Relaxed surfaces of HgGeSb2 (I-42d)

Miller indices refer to the conventional cell with roughly a = 6.3 Å, c = 12.4 Å. A slab's termination, or an adsorbate's site, needn't be the most stable one. Unless it was free, the lattice is the bulk crystal's, which may come from another functional.

A (112) slab (12 Ge, 12 Hg and 24 Sb atoms), relaxed in r2SCAN+rVV10 with the first 16 atoms held:
48
Lattice="8.981 0 0 0 15.2274 0 0 0 22.5024" pbc="T T F"
Sb 8.903 2.685 10.766
Sb 2.323 6.492 10.766
Sb 8.903 10.299 10.766
Sb 2.323 14.106 10.766
Sb 4.569 2.778 10.893
Sb 6.657 6.584 10.893
Sb 4.569 10.391 10.893
Sb 6.657 14.198 10.893
Hg 2.245 1.49 11.736
Ge 6.736 1.49 11.736
Hg 0 5.297 11.736
Ge 4.49 5.297 11.736
Hg 2.245 9.104 11.736
Ge 6.736 9.104 11.736
Hg 0 12.911 11.736
Ge 4.49 12.911 11.736
Sb 2.992 7.018 6.414
Sb 2.992 14.632 6.414
Sb 0.808 3.8 6.906
Sb 0.808 11.414 6.906
Hg 2.855 1.984 7.356
Hg 2.855 9.598 7.356
Hg 5.063 5.85 7.78
Hg 5.063 13.463 7.78
Sb 7.802 7.185 8.143
Sb 7.802 14.798 8.143
Sb 5.467 3.097 8.215
Sb 5.467 10.711 8.215
Ge 8.064 2.285 8.342
Ge 1.34 6.07 8.269
Ge 8.064 9.899 8.342
Ge 1.34 13.684 8.269
Sb 6.756 1.46 14.397
Sb 4.389 5.314 14.394
Sb 6.756 9.073 14.397
Sb 4.389 12.928 14.394
Sb 1.87 1.884 14.475
Sb 0.241 5.72 14.513
Sb 1.87 9.497 14.475
Sb 0.241 13.334 14.513
Hg 4.168 0.457 14.711
Hg 6.99 4.191 14.717
Hg 4.168 8.07 14.711
Hg 6.99 11.805 14.717
Ge 2.232 4.296 15.599
Ge 2.232 11.91 15.599
Ge 8.896 0.49 15.73
Ge 8.896 8.104 15.73

A (114) slab (10 Ge, 10 Hg and 20 Sb atoms), relaxed in r2SCAN+rVV10 with the first 12 atoms held:
40
Lattice="8.981 0 0 4.4905 10.884 0 0 0 27.0078" pbc="T T F"
Sb 2.167 2.438 12.213
Sb 6.814 2.308 12.302
Hg 6.736 10.536 12.258
Ge 11.226 10.536 12.258
Hg 4.49 3.241 13.526
Ge 8.981 3.241 13.526
Sb 4.569 6.027 13.482
Sb 8.903 5.898 13.57
Ge 6.736 6.831 14.794
Hg 11.226 6.831 14.794
Sb 6.814 9.487 14.839
Sb 11.148 9.616 14.75
Sb 7.355 8.683 7.579
Sb 9.49 2.597 7.982
Hg 5.81 10.874 8.164
Sb 4.674 1.844 8.307
Sb 11.723 8.715 8.384
Ge 9.309 10.031 8.862
Sb 6.527 6.383 9.137
Hg 7.183 2.402 9.475
Ge 2.548 3.15 9.609
Sb 11.34 6.046 9.923
Sb 4.242 9.599 10.729
Hg 8.604 6.455 10.897
Ge 4.636 6.962 10.993
Sb 9.058 9.35 11.342
Ge 9.003 10.522 15.94
Sb 9.316 2.341 16.033
Sb 4.316 2.279 16.14
Hg 4.484 10.417 16.194
Hg 6.822 3.185 16.841
Sb 2.703 5.597 17.306
Sb 6.653 5.984 17.332
Ge 2.295 2.936 17.816
Hg 9.26 6.691 17.881
Sb 9.59 9.56 18.343
Ge 7.234 0.404 18.473
Sb 4.391 9.275 18.912
Hg 6.977 10.099 18.903
Ge 4.608 6.513 19.02
